Relaxed structures: Ge/Zn0.5Mg0.5S0.1875Se0.8125 on GaAs(110)

Each layer is strained to the substrate's lattice, and an alloy is one quasirandom cell.

Bulk Zn0.5Mg0.5S0.1875Se0.8125, strained in its (110) plane (8 Mg, 3 S, 13 Se and 8 Zn atoms), relaxed in r2SCAN+rVV10:
32
Lattice="7.9917 0 0 0 11.302 0 0 0 8.2296" pbc="T T T"
Zn 3.974 0.107 0.939
Mg 3.966 5.723 0.929
Se 2.031 9.932 0.938
Zn 0.032 0.019 0.992
Se 1.968 4.151 1.017
Se 6.027 4.222 0.958
Zn 0.033 5.624 0.993
Se 5.973 10.005 0.997
Se 3.93 1.35 3.037
Se 0.025 7.011 3.021
Se 0.061 1.295 3.096
Zn 1.98 2.784 3.056
Mg 5.997 2.797 3.082
Se 3.984 7.061 3.089
Mg 1.997 8.615 3.142
Mg 6.008 8.553 3.075
Se 2.017 4.066 5.153
Se 5.969 4.144 5.23
Mg 0.024 5.613 5.152
Mg 3.964 5.678 5.211
S 1.964 9.887 5.244
Se 6.023 9.967 5.166
Zn 0.085 11.277 5.184
Mg 3.903 0.074 5.257
Se 0.014 1.385 7.195
Zn 2.035 2.761 7.232
Zn 5.966 2.753 7.232
Se 0.068 7.064 7.244
S 3.916 7.136 7.17
Zn 2.026 8.526 7.164
Mg 5.945 8.481 7.205
S 3.994 1.467 7.273

A superlattice of the two layers (64 Ge, 16 Mg, 6 S, 26 Se and 16 Zn atoms), relaxed in r2SCAN:
128
Lattice="7.9917 0 0 0 11.302 0 0 0 32.4466" pbc="T T T"
Ge 2.01 4.281 0.91
Ge 5.984 4.3 0.889
Ge 2.021 9.976 0.909
Ge 5.979 9.975 0.91
Ge 7.991 0.035 1.084
Ge 4.005 0.093 1.089
Ge 0.011 5.672 1.083
Ge 3.984 5.717 1.053
Ge 0.006 1.621 2.96
Ge 3.997 1.632 2.989
Ge 2.002 3.034 3.005
Ge 5.996 3.04 2.985
Ge 4.006 7.267 2.963
Ge 7.99 7.264 2.96
Ge 2.006 8.672 2.972
Ge 5.995 8.693 2.982
Ge 0.004 0.188 4.956
Ge 4.005 0.177 4.964
Ge 1.999 4.436 4.999
Ge 6.005 4.428 4.992
Ge 0.004 5.85 4.969
Ge 4.005 5.837 4.96
Ge 2.001 10.072 4.977
Ge 6.004 10.067 4.996
Ge 0.009 1.6 6.96
Ge 4.002 1.601 6.961
Ge 2.005 3.015 6.99
Ge 6.002 3.013 6.985
Ge 0.007 7.259 6.971
Ge 4.003 7.259 6.957
Ge 2.004 8.671 6.982
Ge 6.001 8.671 6.997
Ge 0.008 0.193 8.963
Ge 4.002 0.194 8.964
Ge 2.007 4.427 8.991
Ge 5.999 4.429 8.981
Ge 0.008 5.838 8.964
Ge 4.002 5.842 8.953
Ge 2.006 10.081 8.982
Ge 6 10.084 8.989
Ge 0.006 1.608 10.959
Ge 4.002 1.598 10.965
Ge 2.007 3.014 10.996
Ge 5.996 3.016 10.983
Ge 0.006 7.248 10.961
Ge 4.002 7.243 10.954
Ge 2.007 8.659 10.977
Ge 5.998 8.659 10.978
Ge 0.002 0.202 12.954
Ge 4.001 0.199 12.967
Ge 5.993 4.449 12.976
Ge 2.005 4.451 12.991
Ge 0.003 5.854 12.968
Ge 4 5.869 12.974
Ge 1.997 10.097 12.966
Ge 6.003 10.091 12.965
Ge 2.007 8.529 14.844
Ge 5.994 8.529 14.846
Ge 1.991 2.87 14.875
Ge 6.001 2.872 14.854
Ge 0 1.477 15.034
Ge 3.997 1.492 15.04
Ge 0.008 7.141 15.041
Ge 3.998 7.143 15.056
Zn 0.02 0.01 16.924
Zn 3.974 0.005 16.908
Zn 0.024 5.659 16.927
Se 5.994 9.852 16.947
Se 6.07 4.109 17.013
Se 1.995 9.82 16.975
Se 1.917 4.052 17.08
Mg 3.973 5.561 17.089
Mg 6.012 8.364 19.042
Se 3.936 1.151 19.083
Zn 1.975 2.568 19.081
Mg 6.014 2.578 19.088
Se 0.012 6.833 19.096
Se 0.061 1.086 19.152
Se 3.97 6.917 19.214
Mg 1.962 8.432 19.169
Se 6.019 9.77 21.145
Se 2.016 3.889 21.155
Se 5.954 3.957 21.215
Mg 0.012 5.41 21.195
Zn 0.078 11.082 21.235
Mg 3.958 5.497 21.296
S 1.965 9.708 21.26
Mg 3.911 11.179 21.288
Se 0.003 1.212 23.218
Zn 2.032 2.578 23.227
Zn 5.951 2.575 23.223
S 3.917 6.958 23.232
Zn 2.025 8.341 23.164
Mg 5.948 8.294 23.191
S 3.987 1.282 23.285
Se 0.065 6.884 23.256
Se 1.961 3.978 25.233
Se 6.011 4.059 25.167
Zn 0.025 5.447 25.231
Mg 3.951 5.551 25.217
Se 2.021 9.749 25.165
Se 5.969 9.821 25.201
Zn 0.025 11.14 25.235
Zn 3.968 11.221 25.179
Se 0.056 1.117 27.33
Se 3.935 1.172 27.266
Zn 1.981 2.598 27.253
Mg 6 2.617 27.259
Se 0.011 6.83 27.258
Mg 5.999 8.367 27.262
Se 3.971 6.89 27.371
Mg 1.978 8.427 27.351
Se 2.013 3.878 29.328
Se 6.017 9.787 29.345
Se 5.954 3.962 29.395
Mg 0.018 5.396 29.359
S 1.97 9.715 29.426
Zn 0.085 11.088 29.415
Mg 3.949 5.475 29.471
Mg 3.905 11.196 29.481
Se 0.012 1.3 31.39
Se 0.089 6.956 31.404
Mg 5.923 8.322 31.397
S 3.992 1.33 31.504
Zn 2.055 2.738 31.514
Zn 5.941 2.727 31.519
S 3.896 6.945 31.453
Zn 2.056 8.501 31.467
